Relaxed structures from a DFT study of interstitial Si at the Si core of the Frank partial of vacancy type in SiC (P63mc)

They can include metastable forms and reference structures, such as a clean host or a free molecule. Learned potentials proposed many of the starting structures, and made any amorphous part.

The defect in the dipole's cell (C360Si361, charge +1, net moment 1 μB), relaxed in r2SCAN:
721
Lattice="15.9459 -19.0004 0.0069 16.0182 19.0004 0.1043 0 0 12.3107" pbc="T T T"
Si 21.27 -10.867 0.048
C 15.937 -9.081 0.035
Si 14.177 -8.38 0.028
C 14.192 -6.5 0.048
C 21.261 -8.972 0.055
Si 19.477 -8.425 0.051
Si 24.804 -8.013 0.075
C 19.485 -6.536 0.066
C 24.812 -6.129 0.078
Si 15.976 -5.937 0.062
Si 21.238 -5.846 0.076
Si 26.539 -5.249 0.084
C 16.018 -4.065 0.089
C 21.251 -3.981 0.084
C 10.705 -3.717 0.063
Si 17.776 -3.439 0.091
Si 12.54 -3.343 0.092
Si 22.983 -3.278 0.093
C 26.516 -3.277 0.087
C 17.828 -1.564 0.117
Si 16.092 -0.936 0.13
Si 21.239 -0.924 0.136
C 16.087 0.931 0.144
Si 19.465 1.561 0.096
C 8.98 2.872 0.117
C 14.269 3.414 0.14
C 19.459 3.427 0.098
Si 10.719 3.756 0.144
Si 21.218 3.984 0.095
Si 16.004 4.063 0.122
C 10.682 5.617 0.111
Si 7.12 5.762 0.069
C 15.996 5.934 0.105
Si 12.449 6.384 0.109
Si 17.756 6.575 0.095
C 7.132 7.674 0.07
C 12.466 8.264 0.095
C 17.766 8.464 0.085
Si 10.659 8.696 0.092
Si 15.992 9.078 0.088
C 10.666 10.581 0.083
Si 14.189 11.548 0.083
C 12.672 -1.515 0.164
C 23.037 -1.418 0.175
Si 10.966 -0.868 0.219
Si 14.355 1.554 0.177
C 11.026 0.921 0.275
Si 9.21 1.028 0.389
Si 24.294 1.212 0.425
Si 6.365 0.228 1.23
C 8.002 -3.327 1.413
Si 4.478 -2.31 1.435
C 4.512 -0.358 1.363
C 16.803 -16.757 1.497
C 18.627 -14.196 1.533
C 13.238 -14.057 1.526
Si 15.038 -13.498 1.531
C 9.73 -11.125 1.533
Si 13.285 -10.841 1.547
C 7.95 -8.399 1.511
Si 11.513 -8.164 1.546
C 6.173 -5.683 1.486
Si 7.976 -5.234 1.47
C 2.655 -2.909 1.468
Si 0.832 0.319 1.465
C 6.353 2.292 1.487
Si 2.681 2.881 1.487
Si 20.414 -13.508 1.556
C 15.044 -11.58 1.553
C 20.408 -11.575 1.58
Si 18.613 -10.991 1.569
C 18.603 -9.091 1.585
C 13.265 -8.948 1.56
C 23.931 -8.723 1.612
Si 16.83 -8.461 1.58
Si 22.123 -8.289 1.603
C 16.843 -6.571 1.599
C 22.123 -6.419 1.613
C 11.517 -6.281 1.559
Si 18.607 -5.936 1.608
Si 13.334 -5.843 1.589
Si 23.869 -5.692 1.623
C 18.637 -4.063 1.626
C 13.388 -3.993 1.627
C 23.842 -3.871 1.627
Si 15.167 -3.424 1.632
Si 20.382 -3.402 1.633
Si 9.817 -3.017 1.606
Si 25.499 -2.962 1.63
C 29.149 -2.941 1.621
C 30.948 -0.317 1.605
Si 27.255 0.504 1.621
Si 22.149 1.511 1.576
C 27.382 2.49 1.622
Si 29.206 3.01 1.617
Si 8.034 3.318 1.632
C 22.069 3.36 1.625
Si 23.861 3.774 1.631
Si 18.612 4.061 1.642
C 8.028 5.232 1.62
C 23.928 5.621 1.627
C 18.627 5.933 1.632
Si 25.752 5.975 1.628
Si 9.773 6.111 1.643
Si 15.113 6.542 1.641
Si 20.401 6.509 1.623
C 9.798 7.997 1.632
Si 7.985 8.393 1.612
C 15.12 8.427 1.629
C 20.415 8.387 1.618
Si 23.996 8.713 1.622
Si 13.327 8.947 1.631
Si 18.655 9.076 1.621
C 13.324 10.848 1.621
C 18.651 10.972 1.612
Si 11.518 11.313 1.619
Si 22.209 11.408 1.609
Si 16.87 11.628 1.615
C 11.51 13.24 1.617
C 16.864 13.547 1.606
Si 13.246 14.085 1.615
Si 18.659 14.167 1.594
Si 15.016 16.745 1.599
C 15.245 -1.559 1.666
C 20.428 -1.541 1.67
Si 24.201 -1.117 1.675
Si 13.522 -0.917 1.7
Si 18.677 -0.936 1.658
C 25.357 0.39 1.706
C 13.538 0.926 1.724
C 18.665 0.93 1.651
Si 16.923 1.566 1.673
C 11.661 3.328 1.693
C 16.869 3.442 1.657
Si 13.389 3.997 1.676
C 13.36 5.849 1.65
C 9.941 -1.181 1.787
Si 11.804 1.512 1.788
C 8.757 -0.071 2.04
C 7.286 -0.566 2.615
Si 7.19 -2.518 2.908
Si 3.591 0.305 2.936
C 14.058 -16.706 3.048
Si 15.892 -16.104 3.043
C 8.834 -5.963 3.027
Si 5.326 -4.954 3.019
C 5.36 -3.01 2.981
C 1.754 -0.33 2.985
C 3.599 2.239 3.016
Si 5.412 2.914 3.036
C 15.921 -14.179 3.067
Si 17.721 -13.555 3.076
Si 12.385 -13.318 3.07
C 17.723 -11.635 3.102
C 12.384 -11.405 3.084
Si 15.945 -10.976 3.097
Si 21.269 -10.871 3.13
Si 10.638 -10.589 3.074
C 15.937 -9.081 3.114
C 21.259 -8.981 3.138
C 10.601 -8.697 3.08
Si 14.177 -8.38 3.107
Si 19.476 -8.428 3.131
Si 8.85 -7.862 3.051
C 14.192 -6.5 3.127
C 19.483 -6.539 3.147
Si 15.977 -5.937 3.141
Si 10.66 -5.583 3.098
C 10.704 -3.718 3.141
Si 30.005 0.343 3.144
C 5.388 4.882 3.088
Si 7.12 5.761 3.148
C 7.132 7.673 3.149
C 21.31 10.841 3.149
Si 19.548 11.582 3.148
C 14.17 13.486 3.148
C 19.543 13.5 3.134
Si 15.955 14.178 3.141
C 15.941 16.105 3.129
Si 17.761 16.744 3.11
Si 24.805 -8.022 3.157
C 24.81 -6.148 3.16
Si 21.238 -5.857 3.155
Si 26.533 -5.249 3.166
C 16.019 -4.066 3.167
C 21.252 -3.991 3.168
Si 17.778 -3.44 3.168
Si 12.539 -3.343 3.169
Si 22.991 -3.314 3.179
C 26.503 -3.312 3.169
Si 28.193 -2.338 3.156
C 17.825 -1.567 3.185
C 12.669 -1.516 3.241
C 23.142 -1.418 3.203
Si 16.091 -0.937 3.201
Si 21.339 -0.909 3.182
C 28.105 -0.287 3.161
C 16.085 0.929 3.207
C 21.296 0.925 3.16
Si 24.602 1.217 3.207
Si 14.354 1.553 3.247
Si 19.524 1.557 3.177
C 8.98 2.872 3.195
C 24.69 3.065 3.17
Si 26.553 3.302 3.164
C 14.27 3.414 3.215
C 19.467 3.426 3.175
Si 10.719 3.755 3.221
Si 21.219 4 3.161
Si 16.005 4.062 3.195
C 26.601 5.222 3.169
C 10.682 5.616 3.189
C 15.997 5.935 3.18
C 21.263 5.856 3.158
Si 23.064 6.333 3.155
Si 12.449 6.384 3.187
Si 17.757 6.575 3.17
C 23.075 8.201 3.158
C 12.467 8.263 3.173
C 17.766 8.464 3.161
Si 10.661 8.696 3.168
Si 21.321 8.954 3.156
Si 15.991 9.079 3.165
C 10.669 10.581 3.157
C 15.983 10.979 3.155
Si 14.187 11.55 3.156
Si 10.964 -0.868 3.296
C 11.025 0.921 3.352
Si 9.209 1.028 3.466
Si 6.366 0.228 4.306
C 4.513 -0.359 4.437
Si 7.976 -5.234 4.549
C 8.002 -3.327 4.491
C 2.654 -2.91 4.542
Si 4.478 -2.31 4.51
Si 0.829 0.316 4.534
C 16.798 -16.76 4.574
C 18.625 -14.197 4.612
C 13.236 -14.059 4.605
Si 15.036 -13.5 4.61
Si 20.413 -13.508 4.636
C 15.044 -11.582 4.631
C 9.733 -11.117 4.612
Si 18.611 -10.992 4.649
Si 13.286 -10.841 4.628
C 13.265 -8.948 4.64
C 7.949 -8.4 4.59
Si 11.513 -8.164 4.626
C 11.516 -6.28 4.638
C 6.172 -5.683 4.565
C 6.354 2.292 4.564
Si 2.679 2.879 4.565
C 20.408 -11.574 4.662
C 18.603 -9.091 4.666
C 23.933 -8.72 4.697
Si 16.83 -8.462 4.66
Si 22.124 -8.288 4.683
C 16.844 -6.571 4.679
C 22.127 -6.419 4.695
Si 18.609 -5.935 4.688
Si 13.334 -5.843 4.667
Si 23.876 -5.695 4.703
C 18.641 -4.061 4.705
C 13.387 -3.992 4.704
C 23.856 -3.879 4.715
Si 15.166 -3.424 4.709
Si 20.389 -3.4 4.706
Si 9.817 -3.017 4.684
Si 25.509 -2.961 4.72
C 29.159 -2.957 4.676
C 15.243 -1.558 4.739
C 20.443 -1.539 4.696
Si 24.207 -1.106 4.742
Si 18.683 -0.934 4.709
C 30.943 -0.323 4.664
Si 27.238 0.503 4.721
C 18.644 0.931 4.698
Si 22.118 1.544 4.741
Si 16.911 1.566 4.732
C 27.375 2.491 4.701
Si 29.199 3.007 4.696
Si 8.034 3.318 4.71
C 16.866 3.443 4.731
C 22.056 3.393 4.699
Si 23.848 3.834 4.677
Si 18.609 4.064 4.712
C 8.029 5.232 4.698
C 23.921 5.663 4.688
C 13.361 5.849 4.727
C 18.627 5.936 4.707
Si 25.752 5.985 4.71
Si 9.773 6.111 4.721
Si 15.114 6.542 4.718
Si 20.401 6.515 4.698
C 9.799 7.998 4.708
Si 7.986 8.395 4.692
C 15.121 8.427 4.706
C 20.416 8.392 4.696
Si 23.995 8.711 4.701
Si 13.329 8.947 4.708
Si 18.655 9.077 4.698
C 13.325 10.847 4.697
C 18.65 10.972 4.689
Si 11.519 11.311 4.696
Si 22.208 11.407 4.687
Si 16.87 11.628 4.691
C 11.512 13.231 4.694
C 16.862 13.547 4.679
Si 13.248 14.078 4.684
Si 18.658 14.166 4.669
Si 15.017 16.74 4.664
Si 13.521 -0.916 4.775
C 25.315 0.428 4.784
C 13.538 0.927 4.798
C 11.661 3.328 4.77
Si 13.389 3.997 4.752
C 9.94 -1.181 4.866
Si 11.804 1.513 4.864
C 8.757 -0.071 5.118
C 7.286 -0.566 5.692
Si 7.189 -2.517 5.986
Si 3.595 0.305 6.009
Si 24.227 1.392 5.951
C 14.051 -16.723 6.123
Si 15.888 -16.109 6.122
C 15.917 -14.185 6.145
Si 12.376 -13.329 6.148
Si 8.849 -7.864 6.13
C 8.834 -5.964 6.106
Si 5.324 -4.954 6.097
C 5.359 -3.01 6.059
C 1.763 -0.33 6.053
C 3.602 2.239 6.092
Si 5.413 2.915 6.113
Si 17.718 -13.557 6.155
C 17.72 -11.637 6.181
C 12.382 -11.412 6.162
Si 15.941 -10.981 6.177
Si 21.271 -10.865 6.21
Si 10.637 -10.591 6.155
C 15.936 -9.084 6.193
C 21.263 -8.97 6.221
C 10.6 -8.698 6.16
Si 14.176 -8.38 6.186
Si 19.479 -8.424 6.21
Si 24.805 -8.007 6.245
C 14.192 -6.5 6.205
C 19.49 -6.535 6.227
Si 15.976 -5.936 6.219
Si 21.245 -5.845 6.234
Si 10.66 -5.583 6.176
Si 26.546 -5.248 6.245
C 16.018 -4.064 6.243
C 21.264 -3.982 6.249
C 10.705 -3.717 6.219
Si 17.777 -3.437 6.242
Si 12.539 -3.342 6.247
C 26.54 -3.308 6.246
Si 28.235 -2.363 6.208
C 17.826 -1.563 6.246
C 23.074 -1.433 6.228
Si 21.271 -0.906 6.226
C 28.164 -0.343 6.2
Si 30.032 0.329 6.208
C 21.141 0.927 6.213
Si 19.435 1.564 6.24
C 24.667 3.141 6.195
Si 26.518 3.271 6.234
Si 21.204 4.013 6.235
C 5.389 4.882 6.166
Si 7.12 5.762 6.225
C 21.257 5.863 6.24
Si 23.062 6.326 6.239
Si 17.758 6.576 6.246
C 7.132 7.674 6.228
C 23.075 8.195 6.241
C 17.768 8.465 6.239
Si 10.659 8.698 6.245
Si 21.321 8.952 6.236
Si 15.992 9.078 6.242
C 10.667 10.584 6.235
C 21.31 10.84 6.228
C 15.985 10.978 6.232
Si 14.189 11.547 6.232
Si 19.547 11.581 6.226
C 14.174 13.483 6.222
C 19.542 13.5 6.211
Si 15.956 14.177 6.216
C 15.945 16.103 6.2
Si 17.764 16.744 6.183
C 24.815 -6.123 6.253
Si 23.004 -3.29 6.253
C 12.672 -1.515 6.319
Si 16.09 -0.934 6.27
C 16.081 0.932 6.278
Si 14.351 1.554 6.321
C 8.981 2.872 6.272
C 14.268 3.415 6.292
C 19.449 3.434 6.253
Si 10.72 3.756 6.299
Si 16.003 4.063 6.27
C 26.597 5.207 6.25
C 10.682 5.617 6.266
C 15.997 5.935 6.257
Si 12.449 6.385 6.264
C 12.466 8.264 6.25
Si 10.965 -0.868 6.374
C 11.027 0.921 6.43
Si 9.21 1.028 6.544
Si 6.366 0.228 7.385
C 4.512 -0.358 7.515
C 16.807 -16.758 7.649
C 6.172 -5.684 7.643
Si 7.976 -5.234 7.627
C 8.002 -3.327 7.569
C 2.653 -2.908 7.62
Si 4.477 -2.309 7.588
Si 0.851 0.317 7.603
C 6.355 2.292 7.642
Si 2.683 2.881 7.641
C 18.627 -14.196 7.688
C 13.214 -14.096 7.682
Si 15.024 -13.519 7.687
Si 20.414 -13.506 7.712
C 15.035 -11.594 7.709
C 20.408 -11.572 7.739
C 9.727 -11.13 7.689
Si 18.612 -10.99 7.726
Si 13.281 -10.845 7.705
C 18.604 -9.088 7.743
C 13.264 -8.951 7.718
Si 16.83 -8.461 7.737
C 7.948 -8.403 7.669
Si 11.513 -8.165 7.704
C 11.517 -6.281 7.716
Si 13.334 -5.843 7.745
C 30.992 -0.322 7.726
C 23.659 0.949 7.66
Si 21.927 1.539 7.741
Si 18.657 14.167 7.748
Si 15.038 16.74 7.741
C 23.935 -8.717 7.774
Si 22.137 -8.261 7.762
C 16.844 -6.57 7.756
C 22.156 -6.371 7.775
Si 18.608 -5.933 7.765
Si 23.913 -5.597 7.791
C 18.636 -4.06 7.781
C 13.388 -3.991 7.782
C 23.941 -3.706 7.813
Si 15.167 -3.422 7.786
Si 20.38 -3.396 7.78
Si 9.817 -3.016 7.761
C 29.177 -2.961 7.755
Si 25.698 -2.842 7.83
C 15.249 -1.555 7.816
C 20.404 -1.537 7.762
Si 18.654 -0.93 7.783
Si 23.83 -0.821 7.804
Si 27.292 0.221 7.776
C 18.607 0.936 7.786
Si 16.887 1.57 7.816
C 27.288 2.376 7.774
Si 29.166 2.947 7.771
Si 8.035 3.318 7.787
C 11.661 3.329 7.848
C 16.858 3.446 7.811
C 22.035 3.371 7.775
Si 23.84 3.781 7.761
Si 13.389 3.998 7.83
Si 18.6 4.069 7.793
C 8.03 5.233 7.775
C 23.915 5.624 7.783
C 13.361 5.85 7.805
C 18.624 5.939 7.787
Si 25.746 5.967 7.785
Si 9.773 6.112 7.799
Si 15.115 6.541 7.796
Si 20.4 6.512 7.782
C 9.798 8 7.787
Si 7.986 8.398 7.769
C 15.123 8.425 7.784
C 20.416 8.389 7.777
Si 23.994 8.707 7.782
Si 13.331 8.945 7.786
Si 18.655 9.076 7.777
C 13.33 10.844 7.775
C 18.65 10.972 7.767
Si 11.525 11.305 7.772
Si 22.208 11.406 7.766
Si 16.87 11.628 7.769
C 11.525 13.22 7.77
C 16.861 13.548 7.758
Si 13.258 14.071 7.762
C 9.942 -1.18 7.943
Si 13.524 -0.915 7.852
C 13.54 0.928 7.876
Si 11.805 1.513 7.942
C 25.694 -0.946 8.124
C 8.758 -0.071 8.196
C 7.286 -0.566 8.77
C 5.358 -3.009 9.137
Si 7.189 -2.517 9.063
C 1.76 -0.328 9.139
Si 3.594 0.306 9.091
C 14.07 -16.719 9.198
Si 15.899 -16.102 9.193
C 15.921 -14.182 9.221
Si 17.721 -13.554 9.23
Si 12.373 -13.338 9.222
C 12.377 -11.419 9.239
Si 10.634 -10.596 9.23
C 10.6 -8.702 9.236
Si 8.85 -7.865 9.207
C 8.834 -5.965 9.183
Si 5.324 -4.954 9.175
C 3.602 2.24 9.17
Si 5.414 2.915 9.191
C 5.39 4.883 9.242
C 17.721 -11.635 9.257
Si 15.941 -10.981 9.251
Si 21.272 -10.86 9.284
C 15.936 -9.084 9.268
C 21.266 -8.961 9.292
Si 14.176 -8.381 9.262
Si 19.481 -8.419 9.285
Si 24.804 -8.004 9.313
C 14.192 -6.501 9.282
C 19.493 -6.528 9.301
C 24.822 -6.117 9.323
Si 15.975 -5.936 9.295
Si 21.248 -5.828 9.309
Si 10.66 -5.583 9.254
Si 26.567 -5.286 9.331
C 16.017 -4.063 9.321
C 21.267 -3.961 9.322
C 10.705 -3.717 9.296
Si 17.774 -3.437 9.321
C 26.593 -3.381 9.348
Si 12.54 -3.342 9.325
Si 28.298 -2.381 9.321
C 17.828 -1.562 9.336
Si 21.187 -0.909 9.316
C 28.337 -0.333 9.279
Si 30.111 0.33 9.276
C 21.112 0.93 9.283
Si 24.248 1.347 9.321
Si 19.408 1.573 9.327
Si 26.534 3.246 9.316
C 19.444 3.437 9.334
Si 21.205 3.998 9.319
C 26.591 5.186 9.32
C 10.682 5.617 9.344
Si 7.12 5.763 9.302
C 21.259 5.848 9.326
C 15.996 5.935 9.336
Si 23.064 6.31 9.325
Si 12.449 6.385 9.342
Si 17.756 6.576 9.327
C 7.132 7.676 9.304
C 23.075 8.184 9.321
C 12.466 8.265 9.328
C 17.767 8.465 9.318
Si 10.659 8.699 9.324
Si 21.322 8.949 9.316
Si 15.992 9.078 9.321
C 10.668 10.588 9.315
C 21.311 10.838 9.306
C 15.985 10.978 9.311
Si 14.189 11.547 9.313
Si 19.547 11.581 9.304
C 14.174 13.485 9.308
C 19.542 13.5 9.289
Si 15.957 14.178 9.299
C 15.946 16.107 9.287
Si 17.765 16.746 9.266
Si 22.992 -3.212 9.35
C 12.675 -1.514 9.397
C 22.961 -1.355 9.383
Si 16.09 -0.933 9.355
C 16.077 0.933 9.369
Si 14.349 1.554 9.406
C 8.981 2.872 9.35
C 24.667 3.098 9.353
C 14.266 3.415 9.372
Si 10.72 3.756 9.377
Si 16.001 4.064 9.352
Si 10.967 -0.868 9.452
C 11.029 0.922 9.508
Si 9.211 1.028 9.622
Si 25.633 -0.552 10.012
Si 6.366 0.228 10.463
C 8.002 -3.327 10.646
C 4.512 -0.358 10.595
C 16.807 -16.756 10.728
C 7.949 -8.405 10.746
C 6.172 -5.684 10.72
Si 7.976 -5.234 10.704
C 2.653 -2.907 10.701
Si 4.477 -2.309 10.667
Si 0.847 0.319 10.698
C 6.354 2.292 10.72
Si 2.684 2.882 10.719
C 18.627 -14.195 10.765
C 13.236 -14.065 10.758
Si 15.037 -13.501 10.764
Si 20.414 -13.506 10.788
C 15.042 -11.584 10.787
C 20.408 -11.571 10.812
C 9.728 -11.135 10.766
Si 18.612 -10.989 10.801
Si 13.282 -10.846 10.78
C 18.604 -9.088 10.816
C 13.264 -8.952 10.794
C 23.933 -8.717 10.846
Si 16.83 -8.461 10.812
Si 22.132 -8.267 10.836
Si 11.513 -8.166 10.779
C 16.843 -6.571 10.831
C 22.145 -6.382 10.847
C 11.517 -6.281 10.793
Si 18.607 -5.933 10.84
Si 13.334 -5.843 10.822
Si 9.817 -3.016 10.839
Si 25.587 -2.917 10.841
C 30.98 -0.318 10.837
Si 27.49 0.485 10.807
Si 21.988 1.497 10.785
C 27.385 2.465 10.85
Si 29.218 3.005 10.847
Si 7.985 8.397 10.845
C 18.65 10.972 10.846
Si 22.209 11.406 10.843
Si 16.87 11.628 10.848
C 16.861 13.549 10.839
Si 18.658 14.168 10.827
Si 15.039 16.743 10.837
Si 23.897 -5.628 10.855
C 18.632 -4.061 10.857
C 13.388 -3.992 10.86
C 23.905 -3.757 10.866
Si 15.167 -3.422 10.865
Si 20.374 -3.396 10.861
C 29.185 -2.96 10.87
C 15.25 -1.556 10.899
C 20.404 -1.535 10.887
Si 13.525 -0.916 10.933
Si 18.655 -0.932 10.885
C 18.62 0.934 10.88
Si 16.895 1.569 10.905
Si 8.034 3.318 10.865
C 11.661 3.328 10.926
C 22.066 3.335 10.856
C 16.86 3.445 10.892
Si 23.855 3.77 10.894
Si 13.389 3.997 10.91
Si 18.602 4.068 10.877
C 8.029 5.232 10.852
C 23.918 5.614 10.872
C 13.361 5.849 10.884
C 18.624 5.938 10.868
Si 25.747 5.961 10.864
Si 9.773 6.112 10.876
Si 15.114 6.541 10.875
Si 20.4 6.509 10.862
C 9.798 8 10.864
C 15.123 8.425 10.862
C 20.415 8.387 10.855
Si 23.994 8.705 10.858
Si 13.331 8.944 10.865
Si 18.655 9.076 10.855
C 13.331 10.842 10.855
Si 11.526 11.302 10.86
C 11.528 13.213 10.867
Si 13.26 14.071 10.856
C 9.942 -1.181 11.02
Si 23.613 -0.436 11.025
C 13.541 0.928 10.96
Si 11.806 1.512 11.022
C 8.758 -0.071 11.273
C 7.286 -0.566 11.847
Si 7.189 -2.517 12.141
C 5.359 -3.009 12.215
C 1.759 -0.329 12.224
Si 3.593 0.306 12.171
C 3.601 2.24 12.249
C 14.07 -16.705 12.281
Si 15.9 -16.101 12.275
C 15.924 -14.178 12.299
Si 17.723 -13.553 12.308
Si 12.377 -13.33 12.301
C 17.723 -11.634 12.334
C 12.379 -11.414 12.317
Si 15.945 -10.976 12.329
Si 10.636 -10.594 12.306
C 10.6 -8.7 12.312
Si 8.85 -7.863 12.283
C 8.835 -5.963 12.26
Si 10.66 -5.583 12.331
Si 5.325 -4.954 12.252
Si 5.413 2.915 12.269
C 5.389 4.883 12.319
Si 17.765 16.746 12.348
Si 28.228 -2.333 12.396
C 28.181 -0.291 12.405
Si 30.05 0.345 12.385
C 21.192 0.915 12.381
C 24.68 3.006 12.4
Si 26.538 3.256 12.396
C 26.592 5.191 12.398
C 21.264 5.841 12.395
Si 23.066 6.315 12.403
C 23.075 8.188 12.397
Si 21.322 8.951 12.392
C 21.311 10.839 12.383
C 15.985 10.978 12.389
Si 19.548 11.581 12.382
C 14.176 13.485 12.392
C 19.543 13.5 12.367
Si 15.958 14.179 12.38
C 15.947 16.107 12.373
